Relaxed surfaces of MoSBr (F-43m)

Miller indices refer to the conventional cell with roughly a = 10.1 Å. A slab's termination, or an adsorbate's site, needn't be the most stable one. Unless it was free, the lattice is the bulk crystal's, which may come from another functional.

A (100) slab (8 Br, 8 Mo and 8 S atoms), relaxed in r2SCAN:
24
Lattice="7.0898 0 0 0 7.0898 0 0 0 22.222" pbc="T T F"
Br 3.545 1.621 7.205
Br 3.545 5.469 7.205
S 0 1.827 7.273
S 0 5.263 7.273
Mo 1.409 0 7.716
Mo 5.681 0 7.716
Mo 0 1.401 9.606
Mo 0 5.689 9.606
Br 1.732 3.545 9.872
Br 5.358 3.545 9.872
S 1.85 0 9.975
S 5.24 0 9.975
S 3.545 1.695 12.247
S 3.545 5.395 12.247
Br 0 1.813 12.35
Br 0 5.277 12.35
Mo 2.144 3.545 12.616
Mo 4.946 3.545 12.616
Mo 3.545 2.136 14.506
Mo 3.545 4.954 14.506
S 1.718 3.545 14.949
S 5.372 3.545 14.949
Br 1.924 0 15.017
Br 5.166 0 15.017

A (100) slab with CO added as an adsorbate (8 Br, 1 C, 8 Mo, 1 O and 8 S atoms), relaxed in r2SCAN with the first 12 atoms held:
26
Lattice="7.0898 0 0 0 7.0898 0 0 0 22.222" pbc="T T F"
Br 3.545 1.621 5.955
S 0 1.827 6.023
S 0 5.263 6.023
Br 3.545 5.469 5.955
Mo 1.409 0 6.466
Mo 5.681 0 6.466
Mo 0 1.401 8.356
Mo 0 5.689 8.356
Br 1.732 3.545 8.622
Br 5.358 3.545 8.622
S 1.85 0 8.725
S 5.24 0 8.725
S 3.545 1.713 10.968
Br 0 1.815 11.081
Br 0 5.281 11.108
S 3.545 5.403 11.054
Mo 2.152 3.556 11.372
Mo 4.939 3.556 11.372
Mo 3.545 2.081 13.233
Mo 3.546 4.907 13.391
Br 1.905 0.024 13.744
Br 5.186 0.024 13.743
S 1.691 3.458 13.671
S 5.401 3.458 13.67
C 3.546 4.998 15.458
O 3.547 5.051 16.593

A (100) slab (8 Br, 8 Mo and 8 S atoms), relaxed in HSE06+D4 with the first 12 atoms held:
24
Lattice="7.0898 0 0 0 7.0898 0 0 0 22.222" pbc="T T F"
Br 3.545 1.621 5.955
S 0 1.827 6.023
S 0 5.263 6.023
Br 3.545 5.469 5.955
Mo 1.409 0 6.466
Mo 5.681 0 6.466
Mo 0 1.401 8.356
Mo 0 5.689 8.356
Br 1.732 3.545 8.622
Br 5.358 3.545 8.622
S 1.85 0 8.725
S 5.24 0 8.725
S 3.545 1.713 10.9
S 3.545 5.377 10.9
Br 0 1.832 11.045
Br 0 5.258 11.045
Mo 2.15 3.545 11.28
Mo 4.94 3.545 11.28
Mo 3.545 2.142 13.144
Mo 3.545 4.948 13.144
Br 1.939 0 13.602
Br 5.151 0 13.602
S 1.732 3.545 13.594
S 5.358 3.545 13.594

A (100) slab with CO added as an adsorbate (8 Br, 1 C, 8 Mo, 1 O and 8 S atoms), relaxed in HSE06+D4 with the first 12 atoms held:
26
Lattice="7.0898 0 0 0 7.0898 0 0 0 22.222" pbc="T T F"
Br 3.545 1.621 5.955
S 0 1.827 6.023
S 0 5.263 6.023
Br 3.545 5.469 5.955
Mo 1.409 0 6.466
Mo 5.681 0 6.466
Mo 0 1.401 8.356
Mo 0 5.689 8.356
Br 1.732 3.545 8.622
Br 5.358 3.545 8.622
S 1.85 0 8.725
S 5.24 0 8.725
S 3.545 1.729 10.869
S 3.545 5.383 10.944
Br 0 1.833 11.028
Br 0 5.261 11.049
Mo 2.156 3.554 11.281
Mo 4.934 3.554 11.281
Mo 3.545 2.085 13.117
Mo 3.545 4.901 13.256
Br 1.923 0.018 13.574
Br 5.167 0.018 13.574
S 1.708 3.46 13.564
S 5.382 3.46 13.564
C 3.545 5.007 15.326
O 3.546 5.056 16.453
